Relaxed surfaces of CsRb3Cd4Cl12 (Pm)

Miller indices refer to the conventional cell with roughly a = 7.3 Å, b = 10.4 Å, c = 7.3 Å, beta = 90.1°. A slab's termination, or an adsorbate's site, needn't be the most stable one. Unless it was free, the lattice is the bulk crystal's, which may come from another functional.

A (120) slab (12 Cd, 36 Cl, 3 Cs and 9 Rb atoms), relaxed in r2SCAN+rVV10 with the first 22 atoms held:
60
Lattice="7.2913 0 0 -0.0419 17.9113 0 0 0 29.014" pbc="T T F"
Cl 2.01 8.555 12.421
Cl 5.629 9.115 12.361
Cl 5.65 0.026 12.55
Rb 3.603 5.753 13.297
Cd 3.625 1.433 13.395
Cl 6.945 5.847 13.364
Cd 3.604 10.375 13.415
Cl 0.273 14.912 13.442
Rb 3.63 15.036 13.531
Cl 1.568 2.859 14.119
Cl 5.161 12.224 14.396
Cl 1.547 11.525 14.525
Cl 5.182 2.966 14.821
Rb 0.015 8.674 15.377
Cd 7.262 4.381 15.503
Cd 7.241 13.331 15.511
Cl 3.359 17.782 15.485
Cs 7.228 0.028 15.598
Cl 3.945 8.929 15.559
Cl 2.01 5.842 16.232
Cl 5.608 15.058 16.593
Cl 1.99 14.498 16.653
Cl 3.668 2.984 7.522
Cl 4.648 12.007 7.93
Rb 3.797 0.146 9.239
Cl 7.166 0.166 9.263
Cd 3.529 4.533 9.295
Cl 0.236 9.062 9.272
Rb 3.635 9.213 9.411
Cd 3.52 13.512 9.372
Cl 1.437 14.787 9.526
Cl 1.345 5.433 10.125
Cl 5.015 6.326 10.122
Cl 5.109 15.099 10.524
Cd -0.01 7.449 11.15
Cd 0.005 16.433 11.15
Cs 7.007 12.025 11.211
Rb 7.25 2.714 11.322
Cl 3.934 2.938 11.301
Cl 3.195 11.922 11.359
Cl 2.074 17.702 12.059
Cl 5.728 6.044 16.795
Cl 6.778 11.768 17.545
Rb 3.568 3.124 17.585
Rb 3.446 11.714 17.586
Cl 0.27 2.961 17.682
Cd 3.65 7.316 17.726
Cd 3.611 16.212 17.828
Cl 1.513 8.724 18.358
Cl 5.006 0.369 18.719
Cl 1.379 17.384 18.835
Cl 5.071 8.957 19.376
Cd 7.16 10.227 19.542
Cd 7.178 1.257 19.603
Cl 3.485 5.67 19.614
Rb -0.009 14.459 19.554
Cl 3.853 14.579 19.691
Cs 7.224 5.786 19.923
Cl 0.9 11.691 21.088
Cl 7.241 2.669 21.49

A (120) slab (12 Cd, 36 Cl, 3 Cs and 9 Rb atoms), relaxed in r2SCAN+rVV10 with the first 29 atoms held:
60
Lattice="7.2913 0 0 -0.0419 17.9113 0 0 0 30.9209" pbc="T T F"
Cl 5.629 5.968 12.421
Rb 3.582 11.695 13.169
Cl 6.924 11.79 13.236
Cl 0.294 2.943 13.314
Cd 3.604 7.376 13.267
Cd 3.583 16.318 13.286
Rb 3.651 3.068 13.403
Cl 1.547 8.802 13.991
Cl 5.182 0.255 14.268
Cl 1.526 17.468 14.397
Cl 5.161 8.908 14.693
Rb -0.006 14.617 15.249
Cd 7.262 1.363 15.383
Cl 3.38 5.813 15.357
Cd 7.241 10.324 15.375
Cl 3.924 14.872 15.431
Cs 7.207 5.971 15.47
Cl 1.99 11.785 16.103
Cl 2.01 2.529 16.525
Cl 5.629 3.09 16.464
Cl 5.608 11.911 16.653
Rb 3.561 17.638 17.4
Cd 3.604 4.349 17.518
Cl 0.273 8.886 17.545
Cd 3.583 13.319 17.498
Cl 6.903 17.732 17.467
Rb 3.63 9.011 17.634
Cl 1.526 14.744 18.222
Cl 5.161 6.198 18.499
Cl 4.919 0.367 7.942
Cd 3.517 1.684 9.3
Cl 1.363 2.871 9.447
Cl -0.002 11.858 9.489
Cl 5.178 3.286 10.42
Cs 6.92 0.184 10.966
Cd 0.039 4.361 11.221
Rb 7.156 8.881 11.174
Cl 3.178 0.123 11.35
Cl 3.836 9.025 11.34
Cd -0.026 13.399 11.262
Cl 1.932 5.901 11.66
Cl 5.619 15.082 12.102
Cl 2.036 14.467 12.218
Cl 1.617 5.706 18.516
Cl 5.051 15.033 18.867
Rb 0.13 2.801 19.398
Cl 3.864 2.942 19.628
Cl 3.422 11.844 19.61
Cd -0.014 16.231 19.646
Cd 7.196 7.227 19.733
Cs 7.191 11.898 19.694
Cl 1.706 17.816 20.437
Cl 1.938 8.578 20.853
Cl 5.599 9.027 20.958
Rb 3.611 5.677 21.322
Cl 7.057 5.538 21.578
Rb 3.179 14.805 21.596
Cd 3.569 10.271 21.662
Cl 7.101 14.782 21.684
Cl 3.249 11.911 23.331

A (111) slab (12 Cd, 36 Cl, 3 Cs and 9 Rb atoms), relaxed in r2SCAN+rVV10 with the first 24 atoms held:
60
Lattice="10.3291 0 0 5.1617 11.5952 0 0 0 30.2264" pbc="T T F"
Cl 2.705 5.966 12.749
Rb 5.05 0.141 12.804
Rb 10.123 0.139 12.808
Cl 7.569 5.754 13.175
Cl 5.162 8.575 13.895
Cl 7.43 2.178 13.961
Cd 7.735 8.215 14.072
Cd 12.917 8.214 14.088
Cl 2.953 2.642 14.193
Cl 10.328 7.979 14.275
Cl 7.927 10.651 14.993
Cs 10.461 4.704 15.294
Rb 5.3 4.653 15.397
Cl 12.724 10.403 15.494
Cl 10.329 1.187 15.98
Cl 13.282 6.829 16.269
Cd 2.574 1.264 16.374
Cd 7.756 1.251 16.385
Cl 7.43 7.295 16.498
Cl 5.166 1.245 16.684
Cl 7.872 3.679 17.363
Rb 5.05 9.449 17.418
Rb 10.123 9.447 17.422
Cl 2.407 3.467 17.789
Cl 12.87 8.225 8.455
Cl 10.087 10.702 8.718
Rb 10.448 2.435 8.792
Cl 5.559 10.378 8.827
Cl 2.376 4.557 9.446
Cl 8.179 4.808 9.539
Cd 12.616 10.36 9.467
Cd 7.831 10.545 9.644
Cl 7.952 1.045 10.205
Cs 5.19 6.768 10.353
Rb 10.601 6.785 10.693
Cl 2.363 1.033 11.018
Cl 5.236 3.295 11.394
Cl 8.118 8.874 11.505
Cd 2.672 3.57 11.729
Cd 7.749 3.598 11.701
Cl 12.549 9.588 11.927
Cl 10.322 3.376 12.079
Cl 10.271 6.225 18.477
Cl 7.487 11.389 18.491
Cl 5.177 5.929 18.696
Cd 12.857 5.934 18.73
Cd 7.755 5.922 18.785
Cl 8.317 0.61 18.939
Cl 12.913 8.492 19.316
Cs 5.041 2.559 19.964
Rb 10.402 3.039 20.115
Cl 7.705 8.357 20.398
Cd 12.879 10.542 20.739
Cl 7.661 4.728 20.998
Cd 7.41 10.71 20.967
Cl 2.574 5.041 21.069
Cl 10.555 10.929 21.278
Rb 5.126 6.898 21.77
Cl 4.766 10.247 21.826
Cl 2.301 1.264 21.979

A (021) slab (12 Cd, 36 Cl, 3 Cs and 9 Rb atoms), relaxed in r2SCAN+rVV10 with the first 23 atoms held:
60
Lattice="7.2953 0 0 0.0419 17.9047 0 0 0 29.113" pbc="T T F"
Cl 5.666 8.791 12.421
Cl 2.064 0.43 12.462
Cl 5.687 17.878 12.609
Cl 7.228 3.241 13.328
Rb 3.858 3.028 13.48
Cd 3.628 7.536 13.463
Rb 3.476 12.021 13.451
Cd 3.649 16.483 13.455
Cl 0.079 11.733 13.656
Cl 1.601 15.045 14.179
Cl 5.255 14.671 14.435
Cl 1.58 6.382 14.585
Cl 5.234 6.018 14.856
Cl 3.582 9.298 15.39
Cs 0.116 0.124 15.549
Cd 7.288 4.572 15.583
Rb 7.052 8.996 15.605
Cd 7.309 13.511 15.564
Cl 3.735 17.729 15.762
Cl 2.064 3.142 16.267
Cl 5.646 2.853 16.651
Cl 2.085 12.397 16.692
Cl 5.666 11.94 16.84
Cl 3.886 14.831 7.53
Cl 4.362 5.937 7.82
Cl 7.299 8.961 9.206
Rb 3.538 17.746 9.247
Cd 3.577 4.347 9.388
Rb 3.934 8.786 9.37
Cd 3.53 13.4 9.369
Cl 0.143 17.586 9.437
Cl 1.424 3.17 9.658
Cl 1.366 12.431 10.133
Cl 5.113 2.595 10.274
Cl 5.09 11.807 10.49
Cd 0.029 1.45 11.204
Cs 7.288 6.053 11.232
Cd 0.029 10.441 11.219
Cl 3.636 15.174 11.231
Cl 3.591 5.803 11.52
Rb 7.058 15.005 11.458
Cl 2.134 9.164 12.095
Rb 3.424 5.973 17.543
Rb 3.842 14.911 17.637
Cl 7.289 15.173 17.612
Cd 3.603 1.684 17.838
Cl 0.079 5.839 17.844
Cd 3.634 10.623 17.828
Cl 1.435 9.254 18.553
Cl 5.042 8.611 18.745
Cl 1.298 0.697 18.822
Cl 4.92 17.748 19.25
Cl 3.633 3.442 19.629
Cd 7.169 7.657 19.648
Cd 7.183 16.768 19.641
Cl 3.74 12.131 19.826
Rb 6.981 3.379 19.931
Cs 0.129 12.305 19.873
Cl 0.384 15.344 21.459
Cl 0.022 6.314 21.578

A (100) slab (8 Cd, 24 Cl, 2 Cs and 6 Rb atoms), relaxed in r2SCAN+rVV10 with the first 16 atoms held:
40
Lattice="7.2913 0 0 0 10.3889 0 0 0 30.5489" pbc="T T F"
Rb 3.603 5.194 13.289
Cl 6.945 5.194 13.404
Cl 0.294 0 13.539
Cd 7.262 2.602 13.451
Cd 7.262 7.787 13.451
Rb 3.651 0 13.692
Cl 2.01 2.856 15.064
Cl 2.01 7.533 15.064
Cl 5.629 2.482 15.485
Cl 5.629 7.907 15.485
Rb 0.015 5.194 16.875
Cl 3.38 0 17.061
Cd 3.604 2.609 17.122
Cd 3.604 7.78 17.122
Cl 3.945 5.194 17.188
Cs 7.207 0 17.255
Cl 5.35 2.625 8.24
Cl 5.35 7.764 8.24
Rb 6.783 5.194 9.798
Cl 3.106 0 9.897
Cs 6.851 0 9.863
Cd 3.596 2.569 9.922
Cl 3.393 5.194 9.944
Cd 3.596 7.82 9.922
Cl 1.347 2.753 11.219
Cl 1.347 7.636 11.219
Cl 5.074 2.413 12.039
Cl 5.074 7.976 12.039
Cl 1.457 2.823 18.556
Cl 1.457 7.565 18.556
Cl 5.015 2.372 19.356
Cl 5.015 8.017 19.356
Rb 3.232 5.194 20.551
Cd 7.248 2.645 20.67
Cl 6.634 5.194 20.651
Cd 7.248 7.744 20.67
Cl 7.091 0 20.846
Rb 3.183 0 20.9
Cl 1.819 2.735 22.239
Cl 1.819 7.654 22.239

A (001) slab (8 Cd, 24 Cl, 2 Cs and 6 Rb atoms), relaxed in r2SCAN+rVV10 with the first 16 atoms held:
40
Lattice="7.2953 0 0 0 10.3889 0 0 0 30.5091" pbc="T T F"
Cl 3.561 5.194 13.12
Cs 0.116 0 13.393
Cd 3.607 2.602 13.437
Cd 3.607 7.787 13.437
Rb 7.031 5.194 13.491
Cl 3.693 0 13.76
Cl 1.559 2.846 15.028
Cl 1.559 7.543 15.028
Cl 5.213 2.856 15.481
Cl 5.213 7.533 15.481
Cl 7.207 0 16.856
Rb 3.837 0 17.118
Cd 7.267 2.609 17.081
Rb 3.434 5.194 17.068
Cd 7.267 7.78 17.081
Cl 0.037 5.194 17.421
Cl 5.472 2.754 8.269
Cl 5.472 7.635 8.269
Cl 0.246 0 9.582
Rb 4.138 0 9.673
Cd 0.002 2.61 9.878
Rb 3.986 5.194 9.865
Cd 0.002 7.779 9.878
Cl 0.506 5.194 10.069
Cl 2.23 2.333 11.192
Cl 2.23 8.056 11.192
Cl 5.745 2.566 11.954
Cl 5.745 7.822 11.954
Cl 2.16 2.412 18.5
Cl 2.16 7.977 18.5
Cl 5.868 2.443 19.305
Cl 5.868 7.946 19.305
Cl 4.065 5.194 20.403
Cd 3.631 2.599 20.611
Cd 3.631 7.79 20.611
Rb 0.3 5.194 20.696
Cs 0.414 0 20.924
Cl 3.99 0 20.942
Cl 1.887 2.817 22.291
Cl 1.887 7.571 22.291

A (010) slab (4 Cd, 12 Cl, 1 Cs and 3 Rb atoms), relaxed in r2SCAN+rVV10 with the first 10 atoms held:
20
Lattice="7.2913 0 0 -0.0209 7.2953 0 0 0 24.4326" pbc="T T F"
Cl 3.986 0.07 11.048
Rb 3.624 3.465 11.048
Cl 6.966 3.581 11.048
Rb 0.036 7.052 11.048
Cl 1.589 1.585 13.396
Cl 2.031 5.24 13.387
Cd 3.646 0.003 13.633
Cd -0.008 3.628 13.64
Cl 5.65 5.662 13.761
Cl 5.203 2.079 13.906
Cl 5.104 2.033 8.071
Cl 5.802 5.673 8.172
Cd 7.214 3.566 8.5
Cd 3.685 7.238 8.503
Cl 1.538 1.6 8.559
Cl 2.075 5.264 8.618
Rb 3.536 3.862 15.923
Cs 7.286 0.111 16.119
Cl 0.215 3.699 16.229
Cl 3.474 7.234 16.231

A (11-1) slab (12 Cd, 36 Cl, 3 Cs and 9 Rb atoms), relaxed in r2SCAN+rVV10 with the first 30 atoms held:
60
Lattice="10.2995 0 0 -5.1469 11.6018 0 0 0 31.1874" pbc="T T F"
Cl 5.145 6.224 12.487
Cd 2.576 5.818 12.691
Cd 7.711 5.816 12.71
Cl -2.301 11.523 12.651
Cl 7.391 0.247 12.815
Cl -0.007 5.453 12.871
Cl 2.375 8.206 13.748
Rb -0.14 2.299 13.962
Rb 5.014 2.258 14.044
Cl -2.299 8.072 14.017
Cl 5.145 10.408 14.567
Cl 7.391 4.452 14.905
Cd -2.589 10.477 15.026
Cd 2.576 10.491 15.014
Cl 2.846 4.779 15.066
Cl -0.007 10.567 15.414
Cl 2.301 1.281 16.009
Rb 0.18 7.061 16.051
Cs 5.214 7.06 16.053
Cl 8.01 1.117 16.338
Cl -0.007 3.925 17.112
Cd 2.558 3.517 17.334
Cd 7.723 3.519 17.315
Cl 2.846 9.224 17.276
Cl -2.909 9.55 17.439
Cl 5.14 3.154 17.496
Cl 7.522 5.907 18.373
Rb 5.007 0 18.587
Cl 2.848 5.773 18.642
Rb 5.014 11.561 18.668
Cl 2.324 2.785 8.311
Cl 2.765 10.47 9.241
Rb 4.811 4.584 9.56
Rb 0.029 4.538 9.725
Cl 5.004 0.932 9.875
Cl 2.392 6.734 10.32
Cd 7.625 0.971 10.386
Cd 2.553 1.397 10.371
Cl -2.393 6.867 10.402
Cl 0.039 1.129 10.751
Cl 7.497 3.397 11.063
Cs 0.059 9.225 11.345
Rb 4.938 9.336 11.449
Cl 2.823 3.368 11.961
Cl 0.008 7.99 19.238
Cl 2.256 2.083 19.433
Cd 2.553 8.189 19.546
Cl 7.934 2.435 19.682
Cd -2.613 8.192 19.815
Cl 5.015 8.313 20.118
Cs 0.034 4.708 20.731
Rb 5.353 4.759 20.766
Cl 2.002 10.29 20.888
Cl -2.195 10.594 21.118
Cd 7.761 0.941 21.784
Cl -2.49 6.762 21.822
Cd 2.674 1.313 21.875
Cl -0.162 1.058 22.261
Cl 5.513 1.699 22.328
Cl 2.611 3.522 22.802

A (011) slab (8 Cd, 24 Cl, 2 Cs and 6 Rb atoms), relaxed in r2SCAN+rVV10 with the first 12 atoms held:
40
Lattice="7.2953 0 0 0.0209 12.6922 0 0 0 28.019" pbc="T T F"
Cd 3.607 2.184 12.699
Cd 7.288 8.545 12.708
Cl 2.064 7.424 13.83
Cl 1.559 1.07 13.861
Cl 5.213 0.802 14.227
Cs 0.116 4.339 14.158
Rb 3.455 10.668 14.182
Cl 5.646 7.28 14.288
Cl 3.693 4.128 14.458
Cl 0.058 10.465 14.471
Cd 7.267 0.085 15.678
Cd 3.607 6.444 15.689
Cl 5.521 5.24 8.323
Cs 6.905 8.579 8.283
Cl 5.382 11.757 8.336
Cl 0.549 2.16 8.409
Cl 3.262 8.552 8.385
Rb 4.038 2.232 8.494
Cd 7.294 4.183 9.728
Cd 3.666 10.6 9.731
Cl 3.336 0.217 10.965
Cl 0.059 6.532 11.016
Cl 2.186 3.765 11.141
Rb 3.871 6.559 11.124
Cl 1.487 9.986 11.111
Rb 7.059 0.089 11.158
Cl 5.681 3.086 11.438
Cl 5.228 9.635 11.559
Cl 3.824 8.753 16.809
Cl 6.871 2.339 16.889
Cl 2.179 12.27 16.935
Cl 1.528 5.8 17.018
Rb 3.463 2.543 17.396
Rb 0.066 8.753 17.354
Cl 5.199 5.504 17.822
Cl 5.77 11.718 17.81
Cd 3.595 10.735 18.428
Cd 7.264 4.328 18.459
Cl 1.502 3.453 20.015
Cl 2.027 9.87 19.956

A (121) slab (12 Cd, 36 Cl, 3 Cs and 9 Rb atoms), relaxed in r2SCAN+rVV10 with the first 20 atoms held:
60
Lattice="10.3291 0 0 -0.0057 14.629 0 0 0 27.032" pbc="T T F"
Cl 2.263 5.784 11.847
Cl 7.569 1.744 11.866
Cl 7.556 9.05 11.875
Cl 2.947 13.099 11.85
Cl -0.005 11.154 13.087
Cl 5.162 4.194 13.438
Rb 4.955 7.534 13.404
Rb 10.211 7.538 13.4
Cs 0.132 0.079 13.545
Cd 2.588 3.79 13.508
Cd 7.735 3.796 13.492
Cd 2.568 11.103 13.485
Cd 7.75 11.088 13.491
Cl -0.001 3.509 13.611
Rb 5.294 14.627 13.627
Cl 5.161 10.987 13.773
Cl 2.953 1.788 15.14
Cl 7.927 5.818 15.135
Cl 2.263 9.106 15.14
Cl 7.866 13.083 15.185
Cl 8.013 2.149 8.195
Cl 2.458 5.338 8.193
Cl 7.612 9.542 8.213
Cl 2.469 12.555 8.232
Cl 5.163 0.128 9.334
Cs 5.249 3.742 9.665
Cl 0.033 7.744 9.707
Rb 5.092 11.105 9.745
Rb 10.229 11.106 9.717
Cd 7.733 0.296 9.77
Cd 2.565 7.221 9.759
Cl 5.158 7.285 9.816
Cd 7.757 7.645 9.761
Cd 2.605 14.488 9.753
Rb 0.107 3.67 9.897
Cl 0.017 0.001 9.973
Cl 2.676 2.049 11.337
Cl 7.988 5.463 11.26
Cl 2.708 9.405 11.34
Cl 7.534 12.765 11.296
Cl 7.502 2.117 15.674
Cl 2.399 5.473 15.712
Cl 8 9.427 15.667
Cl 2.456 12.812 15.705
Cl 5.145 7.5 16.873
Cl 10.301 0.446 17.14
Rb 5.043 3.871 17.098
Cd 2.564 0.423 17.249
Rb 10.162 3.884 17.232
Cd 7.724 7.244 17.217
Cd 2.529 7.628 17.211
Cd 7.733 14.606 17.242
Rb 0.086 11.02 17.311
Cs 5.262 11.105 17.32
Cl 5.132 0.003 17.423
Cl 10.277 7.42 17.628
Cl 2.555 2.379 18.736
Cl 7.5 5.343 18.758
Cl 2.655 9.443 18.845
Cl 7.978 12.764 18.839

A (101) slab (8 Cd, 24 Cl, 2 Cs and 6 Rb atoms), relaxed in r2SCAN+rVV10 with the first 20 atoms held:
40
Lattice="10.3291 0 0 0 10.3889 0 0 0 24.618" pbc="T T F"
Rb 4.955 5.194 10.964
Rb 10.211 5.194 10.959
Cl 8.114 2.336 11.093
Cl 2.263 2.856 11.091
Cl 2.263 7.533 11.091
Cl 8.114 8.053 11.093
Cs 5.294 0 11.163
Rb 0.132 0 11.278
Cl 5.162 2.846 13.34
Cl 5.162 7.543 13.34
Cl 7.927 5.194 13.401
Cl 2.705 0 13.472
Cd 2.588 2.609 13.674
Cd 7.735 2.602 13.658
Cd 2.588 7.78 13.674
Cd 7.735 7.787 13.658
Cl 7.569 0 13.948
Cl -0.001 2.482 13.945
Cl -0.001 7.907 13.945
Cl 2.394 5.194 13.961
Cl 10.313 2.827 8.088
Cl 10.313 7.562 8.088
Cl 7.845 0 8.185
Cl 2.789 5.194 8.233
Cl 5.151 2.503 8.639
Cd 2.522 2.618 8.555
Cd 7.775 2.568 8.567
Cd 2.522 7.771 8.555
Cd 7.775 7.821 8.567
Cl 5.151 7.885 8.639
Cl 2.42 0 8.676
Cl 7.576 5.194 8.724
Rb 5.18 5.194 15.772
Rb 5.049 0 15.897
Rb 10.054 5.194 15.886
Cs 0.091 0 16.228
Cl 2.831 2.423 16.239
Cl 7.544 2.815 16.225
Cl 7.544 7.574 16.225
Cl 2.831 7.966 16.239

A (10-1) slab (8 Cd, 24 Cl, 2 Cs and 6 Rb atoms), relaxed in r2SCAN+rVV10 with the first 20 atoms held:
40
Lattice="10.2995 0 0 0 10.3889 0 0 0 24.5782" pbc="T T F"
Cl 10.292 2.336 10.537
Cl 10.292 8.053 10.537
Cl 2.301 5.194 10.726
Cl 7.522 0 10.783
Cd 2.558 2.602 10.917
Cd 7.723 2.609 10.9
Cd 2.558 7.787 10.917
Cd 7.723 7.78 10.9
Cl 2.848 0 11.084
Cl 8.01 5.194 11.094
Cl 5.14 2.856 11.224
Cl 5.14 7.533 11.224
Cs 0.061 0 13.358
Rb 5.326 0 13.355
Cl 7.993 2.482 13.489
Cl 2.238 2.846 13.49
Cl 2.238 7.543 13.49
Cl 7.993 7.907 13.489
Rb 5.007 5.194 13.604
Rb 10.161 5.194 13.696
Cl 2.758 2.509 8.32
Cl 7.504 2.82 8.333
Cl 7.504 7.569 8.333
Cl 2.758 7.88 8.32
Rb 0.42 0 8.446
Cs 5.19 0 8.416
Rb 10.098 5.194 8.634
Rb 5.11 5.194 8.818
Cl 5.137 2.373 15.858
Cl 5.137 8.016 15.858
Cd 2.527 2.615 16.023
Cd 7.744 2.579 16.031
Cl 7.446 5.194 16.029
Cd 2.527 7.774 16.023
Cd 7.744 7.809 16.031
Cl 2.368 0 16.062
Cl 7.945 0 16.304
Cl 2.883 5.194 16.343
Cl 10.284 2.909 16.461
Cl 10.284 7.479 16.461

A (12-1) slab (12 Cd, 36 Cl, 3 Cs and 9 Rb atoms), relaxed in r2SCAN+rVV10 with the first 25 atoms held:
60
Lattice="10.2995 0 0 0.0057 14.6499 0 0 0 27.2042" pbc="T T F"
Cl 2.375 5.63 11.683
Cl 7.999 9.123 11.689
Cl 2.846 1.962 11.852
Cl 8 5.418 11.897
Cl 2.244 9.381 11.947
Cl 8.016 12.736 11.903
Cl 5.145 7.461 13.156
Cl 10.292 0.506 13.524
Rb 0.18 3.817 13.507
Cs 5.214 3.815 13.509
Cd 2.558 0.049 13.606
Cd 7.723 0.056 13.589
Cd 2.576 7.398 13.605
Cd 7.711 7.381 13.613
Cl 5.146 14.303 13.644
Rb 10.167 10.902 13.749
Rb 5.012 10.966 13.684
Cl 10.293 7.345 14.009
Cl 7.522 1.989 15.346
Cl 7.454 9.354 15.305
Cl 2.244 12.711 15.258
Cl 2.846 5.482 15.352
Cl 7.999 12.971 15.515
Cl 2.848 1.777 15.559
Cl 2.863 9.095 15.566
Cl 2.544 1.093 8.242
Cl 2.797 9.076 8.242
Cl 7.674 5.669 8.256
Cl 7.459 13.132 8.309
Cl 10.198 10.953 9.374
Cd 2.523 3.113 9.631
Cl 4.876 4.005 9.629
Cl 0.036 3.52 9.779
Cs 0.072 7.344 9.768
Rb 10.112 14.575 9.814
Cd 7.606 3.873 9.869
Rb 5.122 7.382 9.868
Cd 2.502 10.841 9.894
Cd 7.709 11.242 9.879
Rb 5.024 14.447 10.029
Cl 5.192 10.894 10.275
Cl 7.449 1.766 11.278
Cl 2.339 12.96 11.371
Cl 7.476 5.683 15.943
Cs 0.133 0.211 17.234
Cl 0.091 3.801 17.159
Cl 5.237 11.393 17.184
Rb 5.183 0.157 17.26
Rb 10.147 7.423 17.345
Cl 0.078 10.755 17.298
Cd 7.776 10.892 17.287
Cd 2.634 11.247 17.278
Cd 7.637 3.577 17.351
Rb 5.11 7.508 17.408
Cd 2.562 4.267 17.529
Cl 4.957 3.604 17.863
Cl 7.618 9.087 18.945
Cl 2.615 13.063 18.918
Cl 7.815 1.799 18.972
Cl 2.438 6.272 18.963
